Relaxed surfaces of Pb4Bi3 (P63/m)

Miller indices refer to the conventional cell with roughly a = 9.3 Å, c = 5.8 Å. A slab's termination, or an adsorbate's site, needn't be the most stable one. Unless it was free, the lattice is the bulk crystal's, which may come from another functional.

A (10-12) slab (24 Bi and 32 Pb atoms), relaxed in r2SCAN+rVV10 with the first 21 atoms held:
56
Lattice="9.2418 0 0 0 17.0283 0 0 0 25.1035" pbc="T T F"
Pb 0 13.498 10.504
Pb 8.611 4.331 10.741
Pb 6.014 12.431 10.891
Bi 5.389 3.236 11.138
Pb 2.597 11.404 11.264
Pb 2.024 2.063 11.564
Bi 8.474 10.23 11.69
Pb 7.849 1.035 11.937
Pb 5.252 9.136 12.087
Pb 4.621 16.997 12.324
Bi 1.994 8.234 12.414
Bi 1.226 15.988 12.69
Bi 8.016 6.983 12.868
Bi 7.247 14.737 13.143
Pb 4.621 5.975 13.234
Pb 3.99 13.835 13.471
Pb 1.393 4.908 13.621
Bi 0.768 12.741 13.868
Pb 7.218 3.88 13.994
Pb 6.645 11.567 14.294
Bi 3.853 2.707 14.419
Bi 1.002 14.069 7.531
Bi 8.061 4.899 7.73
Bi 7.234 13.327 7.906
Pb 1.411 3.116 8.131
Pb 4.857 4.193 8.176
Pb 4.139 11.672 8.213
Bi 0.951 11.067 8.403
Pb 7.421 1.872 8.589
Pb 6.95 9.847 8.847
Bi 3.936 0.974 8.991
Pb 3.068 8.503 9.286
Pb 0.809 16.943 9.351
Bi 6.195 15.805 9.502
Pb 9.178 7.423 9.631
Bi 5.768 6.95 9.797
Bi 3.434 14.394 9.808
Bi 2.5 5.255 10.291
Pb 3.316 10.611 14.641
Pb 0.556 1.736 14.715
Pb 9.161 9.34 15.01
Bi 6.648 0.69 15.277
Bi 5.901 8.589 15.541
Bi 3.418 16.452 15.57
Pb 0.106 15.573 15.781
Bi 2.426 7.057 15.918
Pb 8.491 6.345 16.153
Pb 6.143 14.493 16.167
Bi 5.259 5.158 16.459
Pb 2.971 13.427 16.738
Bi 9.165 12.348 16.815
Pb 1.983 4.022 16.886
Pb 7.767 3.155 17.129
Pb 5.283 11.173 17.399
Pb 4.599 2.053 17.455
Bi 2.208 10.076 17.462
